Relaxed structures: Ag2B2S3Se

In Ag2B2S3Se, a fraction x of the S atoms was replaced by Te. Every composition used one cell of 8 atoms with 3 of these sites, and the atoms and the lattice relaxed.

Ag2B2S3Se (C2), relaxed in TPSS (VASP):
{"group": "C2", "cell": {"a": 9.845, "b": 5.494, "c": 5.766, "beta": 120.81}, "sites": [["Ag", "4c", 0.1396, 0.0255, 0.9203], ["B", "4c", 0.1299, 0.4724, 0.3923], ["S", "2b", 0, 0.2989, 0.5], ["S", "4c", 0.2283, 0.7442, 0.6332], ["Se", "2a", 0, 0.6383, 0]]}

Ag2B2S3Se (C2), relaxed in LDA (CP2K):
{"group": "C2", "cell": {"a": 10.093, "b": 5.3, "c": 5.557, "beta": 120.61}, "sites": [["Ag", "4c", 0.1417, 0.0135, 0.8974], ["B", "4c", 0.128, 0.4778, 0.389], ["S", "2b", 0, 0.3049, 0.5], ["S", "4c", 0.2423, 0.7383, 0.6532], ["Se", "2a", 0, 0.6574, 0]]}

Ag2B2TeS2Se (C2), relaxed in TPSS (VASP):
{"group": "C2", "cell": {"a": 10.117, "b": 5.476, "c": 6.215, "beta": 120.98}, "sites": [["Ag", "4c", 0.1679, 0.0667, 0.4431], ["B", "4c", 0.1389, 0.4846, 0.9014], ["S", "4c", 0.2241, 0.757, 0.122], ["Se", "2a", 0, 0.2905, 0], ["Te", "2b", 0, 0.6714, 0.5]]}

Ag2B2TeS2Se (C2), relaxed in LDA (CP2K):
{"group": "C2", "cell": {"a": 10.189, "b": 5.325, "c": 6.028, "beta": 120.75}, "sites": [["Ag", "4c", 0.1702, 0.0611, 0.4347], ["B", "4c", 0.1371, 0.4864, 0.8988], ["S", "4c", 0.2308, 0.755, 0.1333], ["Se", "2a", 0, 0.29, 0], ["Te", "2b", 0, 0.6833, 0.5]]}

Ag2B2Te2SSe (C2), relaxed in HSE06 (our DFT code):
{"group": "C2", "cell": {"a": 10.816, "b": 6.235, "c": 5.628, "beta": 119.74}, "sites": [["Ag", "4c", 0.0934, 0.0018, 0.8445], ["B", "4c", 0.1114, 0.4822, 0.3739], ["S", "2b", 0, 0.334, 0.5], ["Se", "2a", 0, 0.6403, 0], ["Te", "4c", 0.2475, 0.7397, 0.6882]]}

Ag2B2Te2SSe (C2), relaxed in PBEsol (our DFT code):
{"group": "C2", "cell": {"a": 10.753, "b": 6.159, "c": 5.499, "beta": 118.88}, "sites": [["Ag", "4c", 0.0862, 0.0041, 0.8459], ["B", "4c", 0.113, 0.4805, 0.3776], ["S", "2b", 0, 0.3264, 0.5], ["Se", "2a", 0, 0.6412, 0], ["Te", "4c", 0.2449, 0.7423, 0.6946]]}

Ag2B2Te2SSe (C2), relaxed in TPSS (VASP):
{"group": "C2", "cell": {"a": 10.692, "b": 6.33, "c": 5.625, "beta": 119.76}, "sites": [["Ag", "4c", 0.0825, 0.0033, 0.8447], ["B", "4c", 0.1127, 0.4808, 0.3778], ["S", "2b", 0, 0.3314, 0.5], ["Se", "2a", 0, 0.6367, 0], ["Te", "4c", 0.2446, 0.7426, 0.6911]]}

Ag2B2Te3Se (C2), relaxed in TPSS (VASP):
{"group": "C2", "cell": {"a": 11.157, "b": 6.211, "c": 5.979, "beta": 118.46}, "sites": [["Ag", "4c", 0.1042, 0.0375, 0.4029], ["B", "4c", 0.1223, 0.4927, 0.8934], ["Se", "2a", 0, 0.3153, 0], ["Te", "2b", 0, 0.66, 0.5], ["Te", "4c", 0.2317, 0.7714, 0.1724]]}

Ag2B2Te3Se (C2), relaxed in LDA (CP2K):
{"group": "C2", "cell": {"a": 11.245, "b": 6.038, "c": 5.774, "beta": 117.36}, "sites": [["Ag", "4c", 0.1052, 0.0364, 0.3914], ["B", "4c", 0.1222, 0.4935, 0.893], ["Se", "2a", 0, 0.3134, 0], ["Te", "2b", 0, 0.6661, 0.5], ["Te", "4c", 0.2355, 0.7696, 0.1811]]}
